Relaxed surfaces of AuAg2Ge5P6 (I-42m)

Miller indices refer to the conventional cell with roughly a = 10.3 Å, c = 10.3 Å. A slab's termination, or an adsorbate's site, needn't be the most stable one. Unless it was free, the lattice is the bulk crystal's, which may come from another functional.

A (001) slab (12 Ag, 6 Au, 30 Ge and 36 P atoms), relaxed in r2SCAN+rVV10 with the first 48 atoms held:
84
Lattice="10.3706 0 0 0 10.3706 0 0 0 30.6043" pbc="T T F"
P 3.843 1.444 11.525
P 1.444 3.843 11.525
P 8.927 6.527 11.525
P 6.527 8.927 11.525
P 9.05 1.32 11.682
P 1.32 9.05 11.682
Au 5.185 5.185 12.27
Ge 7.382 2.988 12.361
Ge 2.988 7.382 12.361
Ge 5.185 0 12.767
Ge 0 5.185 12.767
Ge 2.197 2.197 13.173
Ge 8.174 8.174 13.173
Au 0 0 13.264
P 3.865 3.865 13.852
P 6.506 6.506 13.852
P 6.629 1.342 14.009
P 9.028 3.741 14.009
P 1.342 6.629 14.009
P 3.741 9.028 14.009
Ag 2.015 0 15.302
Ag 8.356 0 15.302
Ag 0 2.015 15.302
Ge 5.185 2.613 15.302
Ge 2.613 5.185 15.302
Ge 7.758 5.185 15.302
Ge 5.185 7.758 15.302
Ag 0 8.356 15.302
P 3.741 1.342 16.596
P 1.342 3.741 16.596
P 9.028 6.629 16.596
P 6.629 9.028 16.596
P 6.506 3.865 16.753
P 3.865 6.506 16.753
Au 0 0 17.34
Ge 8.174 2.197 17.431
Ge 2.197 8.174 17.431
Ge 5.185 0 17.837
Ge 0 5.185 17.837
Ge 2.988 2.988 18.244
Ge 7.382 7.382 18.244
Au 5.185 5.185 18.334
P 1.32 1.32 18.922
P 9.05 9.05 18.922
P 6.527 1.444 19.079
P 8.927 3.843 19.079
P 1.444 6.527 19.079
P 3.843 8.927 19.079
Ge 8.601 1.769 7.228
Ge 1.769 8.601 7.228
Au 0 0 8.037
P 1.592 1.592 8.735
P 8.779 8.779 8.735
P 6.945 1.823 8.928
P 8.547 3.425 8.928
P 1.823 6.945 8.928
P 3.425 8.547 8.928
Ge 2.532 0.01 10.201
Ge 0.01 2.532 10.201
Ge 10.36 7.838 10.201
Ge 7.838 10.36 10.201
Ag 5.221 3.173 10.347
Ag 3.173 5.221 10.347
Ag 7.197 5.15 10.347
Ag 5.15 7.197 10.347
Ag 5.074 3.131 20.25
Ag 3.131 5.074 20.25
Ag 7.239 5.296 20.25
Ag 5.296 7.239 20.25
Ge 7.79 0.039 20.396
Ge 10.332 2.581 20.396
Ge 0.039 7.79 20.396
Ge 2.581 10.332 20.396
P 3.877 1.378 21.739
P 1.378 3.877 21.739
P 8.993 6.494 21.739
P 6.494 8.993 21.739
P 8.787 1.583 21.862
P 1.583 8.787 21.862
Au 0 0 22.598
Ge 1.863 1.863 23.027
Ge 8.507 8.507 23.027
Ge 5.185 0 23.18
Ge 0 5.185 23.18

A (112) slab (12 Ag, 6 Au, 30 Ge and 36 P atoms), relaxed in r2SCAN+rVV10 with the first 31 atoms held:
84
Lattice="8.9152 0 0 0 14.6662 0 0 0 26.4277" pbc="T T F"
P 3.708 1.867 10.887
P 3.708 12.799 10.887
Ge 4.094 4.226 11.445
Au 4.043 7.333 11.37
Ge 4.094 10.44 11.445
P 6.478 7.333 11.61
P 6.427 3.595 11.836
P 6.427 11.072 11.836
Au 4.608 0 12.188
Ge 7.263 5.514 12.83
P 0.662 5.637 12.802
P 0.662 9.03 12.802
Ge 7.263 9.152 12.83
P 0.544 1.697 12.884
P 0.544 12.97 12.884
Ag 6.939 1.425 13.054
Ag 6.939 13.242 13.054
P 3.406 7.333 13.733
P 3.636 3.595 13.765
P 3.636 11.072 13.765
Ge 2.001 0 13.88
Ge 1.309 3.667 13.864
Ge 1.309 11 13.864
Ge 1.08 7.333 14.517
Ag 4.595 1.425 14.675
Ag 4.595 13.242 14.675
Ge 4.271 5.514 14.899
Ge 4.271 9.152 14.899
P 6.592 5.466 15.057
P 6.592 9.2 15.057
Au 6.926 0 15.541
P 3.903 0 7.184
P 3.578 3.703 7.516
P 3.578 10.964 7.516
Ge 1.545 2.613 7.593
Ge 1.545 12.053 7.593
Au 1.638 0 7.794
P 6.571 5.457 8.263
P 6.571 9.209 8.263
P 6.742 1.709 8.568
Ge 4.423 1.824 8.564
Ge 4.423 12.843 8.564
P 6.742 12.957 8.568
Au 0.819 7.333 8.939
Ag 4.19 5.639 9.031
Ag 4.19 9.027 9.031
Ge 7.333 7.333 9.353
P 0.701 3.753 9.549
P 0.701 10.913 9.549
Ge 7.259 3.711 9.63
Ge 7.259 10.955 9.63
P 0.397 0 9.765
Ge 6.961 0 10.283
Ag 1.957 5.632 10.657
Ag 1.957 9.034 10.657
Ge 1.387 1.871 10.754
Ge 1.387 12.796 10.754
P 0.446 0 15.694
Ge 6.984 3.102 15.684
Ge 6.984 11.565 15.684
Au 7.83 7.333 16.007
P 0.397 3.682 16.055
P 0.397 10.984 16.055
Ge 1.281 1.732 16.965
P 3.585 1.78 16.986
Ag 1.127 5.912 16.993
Ag 1.127 8.755 16.993
Ge 1.281 12.934 16.965
P 3.585 12.886 16.986
P 3.6 5.556 17.145
P 3.6 9.11 17.145
P 6.146 0 17.881
P 6.499 3.65 17.994
P 6.499 11.016 17.994
Ge 4.799 7.333 18.234
Ag 7.28 5.955 18.291
Ag 7.28 8.712 18.291
Ge 4.128 3.602 18.49
Ge 4.128 11.064 18.49
Ge 3.849 0 18.625
Ge 7.214 1.695 18.959
Ge 7.214 12.971 18.959
P 0.563 1.125 19.167
P 0.563 13.542 19.167

A (211) slab (12 Ag, 6 Au, 30 Ge and 36 P atoms), relaxed in r2SCAN+rVV10 with the first 28 atoms held:
84
Lattice="8.9152 0 0 -0.2648 14.5019 0 0 0 26.5965" pbc="T T F"
Ag 4.055 7.327 11.418
Ge 4.228 4.271 11.558
Ge 4.094 10.388 11.574
P 6.576 7.318 11.738
P 6.427 11.044 11.921
P 6.555 3.595 11.954
Ag 4.86 0.089 12.358
Ge 7.419 5.521 12.934
P 0.825 5.681 12.895
P 0.752 9.038 12.93
Ge 7.341 9.16 12.942
P 0.711 1.763 13.028
P 0.544 12.908 13.029
Au 7.191 1.557 13.149
Ag 6.939 13.193 13.177
P 3.811 3.65 13.888
P 3.543 7.373 13.906
P 3.708 11.099 13.891
Ge 2.266 0.124 13.988
Ge 1.496 3.735 13.98
Ge 1.387 10.987 14.013
Ge 1.211 7.356 14.648
Ag 4.86 1.53 14.816
Au 4.608 13.166 14.844
Ge 4.458 5.562 15.051
Ge 4.38 9.202 15.059
P 6.784 5.513 15.163
P 6.694 9.24 15.179
P 3.989 0.032 7.234
P 3.688 3.746 7.516
P 3.512 10.79 7.534
Ge 1.643 2.693 7.622
Ge 1.44 11.856 7.629
Ag 1.638 0.026 7.717
P 6.599 5.486 8.432
P 6.424 9.097 8.42
Ge 4.527 1.859 8.585
Ge 4.305 12.726 8.586
P 6.632 12.875 8.634
P 6.863 1.75 8.655
Ag 1.135 7.304 8.835
Ag 4.167 5.7 9.067
Au 4.07 8.956 9.068
Ge 7.505 7.33 9.5
P 0.812 3.803 9.619
P 0.615 10.824 9.638
Ge 7.359 3.74 9.732
Ge 7.174 10.891 9.697
P 0.565 0.055 9.856
Ge 7.133 0.063 10.375
Au 1.969 5.612 10.765
Ag 1.903 8.978 10.77
Ge 1.526 1.927 10.854
P 3.845 1.936 10.883
Ge 1.323 12.707 10.855
P 3.648 12.705 10.875
P 0.8 0.126 15.835
Ag 7.186 0.202 15.757
Ge 7.075 11.577 15.752
Ge 7.225 3.199 15.89
P 0.635 3.801 16.173
Ag 8.047 7.415 16.157
P 0.495 10.968 16.208
Ge 1.554 1.879 17.135
P 3.864 1.918 17.14
Au 1.389 8.889 17.057
Ge 1.42 12.927 17.105
P 3.724 12.907 17.115
Ag 1.33 6.015 17.185
P 3.801 5.599 17.305
P 3.769 9.114 17.323
P 6.597 11.032 18.084
P 6.805 3.742 18.2
P 6.45 0.399 18.277
Au 7.342 6.046 18.394
Ag 7.534 8.777 18.448
Ge 5.02 7.309 18.462
Ge 4.439 3.703 18.637
Ge 4.242 11.1 18.626
Ge 7.393 13.093 18.636
Ge 4.132 0.152 18.79
P 0.884 1.324 19.318
P 0.626 13.599 19.277
Ge 7.457 1.987 19.717

A (111) slab (16 Ag, 8 Au, 40 Ge and 48 P atoms), relaxed in r2SCAN+rVV10 with the first 56 atoms held:
112
Lattice="14.5043 0 0 7.0894 12.6537 0 0 0 24.8822" pbc="T T F"
P 7.522 0.075 10.18
P 5.828 3.415 10.226
P 3.742 6.526 10.18
P 11.192 6.559 10.171
P 9.186 3.416 10.263
P 7.47 6.344 10.263
P 3.8 0.063 10.413
P 11.251 0.06 10.379
P 1.912 3.285 10.413
P 13.059 3.319 10.401
P 5.551 9.786 10.379
P 9.279 9.77 10.401
Ag 16.108 7.788 10.717
Ag 14.667 10.246 10.717
Ge 14.75 5.042 10.81
Au 13.242 7.76 10.757
Ge 11.608 10.403 10.81
Ge 17.726 10.387 10.833
Ge 5.71 1.237 11.037
Ge 9.35 1.229 11.048
Ge 3.87 4.376 11.037
Ge 5.643 7.556 11.048
Ge 11.122 4.409 11.06
Ge 9.283 7.548 11.06
Au 1.751 1.026 11.34
Ag 13.389 0.998 11.379
Ag 7.415 11.193 11.379
Ge 7.495 4.392 11.74
P 18.445 10.808 13.142
P 14.775 4.325 13.151
P 13.08 7.665 13.197
P 16.438 7.666 13.234
P 14.722 10.594 13.234
P 10.994 10.776 13.151
P 5.714 1.382 13.35
P 9.442 1.366 13.372
P 3.998 4.309 13.35
P 11.052 4.313 13.384
P 9.164 7.534 13.384
P 5.807 7.569 13.372
Ag 14.83 1.842 13.688
Ag 8.856 12.037 13.688
Au 20.494 12.01 13.728
Ge 3.385 1.983 13.804
Ge 11.771 1.999 13.781
Ge 7.497 9.292 13.781
Ge 12.962 5.487 14.008
Ge 16.602 5.479 14.019
Ge 11.122 8.626 14.008
Ge 18.375 8.659 14.031
Ge 12.895 11.806 14.019
Ge 16.535 11.798 14.031
Au 9.003 5.275 14.311
Ag 7.578 2.789 14.351
Ag 6.137 5.248 14.351
Ge 14.747 8.642 14.711
P 3.706 2.171 6.868
P 13.059 5.375 6.961
P 11.072 8.766 6.961
P 10.887 2.219 7.125
P 16.408 5.488 7.11
P 7.257 8.414 7.125
P 18.034 8.648 7.133
P 16.36 11.506 7.133
P 12.808 11.632 7.11
P 14.641 2.131 7.237
P 9.016 11.731 7.237
P 20.114 11.787 7.201
Ge 7.525 0.286 7.805
Ge 3.928 6.425 7.805
Ag 8.531 2.673 7.942
Ag 6.502 6.136 7.942
Ge 11.557 6.772 7.877
Ge 3.883 0.103 8.017
Ge 11.065 0.085 8.023
Au 5.468 3.204 7.98
Ge 1.988 3.337 8.017
Ge 5.483 9.612 8.023
Ge 12.763 3.292 8.061
Ge 9.11 9.525 8.061
Ag 14.672 6.835 8.384
Au 16.075 9.42 8.387
Ag 13.134 9.459 8.384
Ge 0.221 0.13 8.554
P 11.185 2.307 16.107
P 7.48 8.631 16.107
P 20.188 11.83 16.141
P 3.952 2.316 16.16
P 14.827 2.281 16.207
P 9.237 11.82 16.207
P 12.802 5.516 16.342
P 11.07 8.472 16.342
P 16.801 5.479 16.361
P 18.461 8.465 16.369
P 12.992 11.98 16.361
P 16.408 11.968 16.369
Au 6.015 3.525 16.494
Ge 10.462 6.131 16.549
Ag 8.997 3.536 16.552
Ag 7.483 6.121 16.552
Au 16.392 9.605 16.619
Ge 7.576 1.002 16.718
Ge 4.577 6.119 16.718
Ag 14.817 6.932 16.703
Ag 13.29 9.539 16.703
Ge 12.971 3.303 17.25
Ge 9.221 9.702 17.25
Ge 3.926 0.259 17.291
Ge 11.329 0.264 17.28
Ge 2.144 3.298 17.291
Ge 5.768 9.755 17.28
Ge 0.345 0.202 17.539
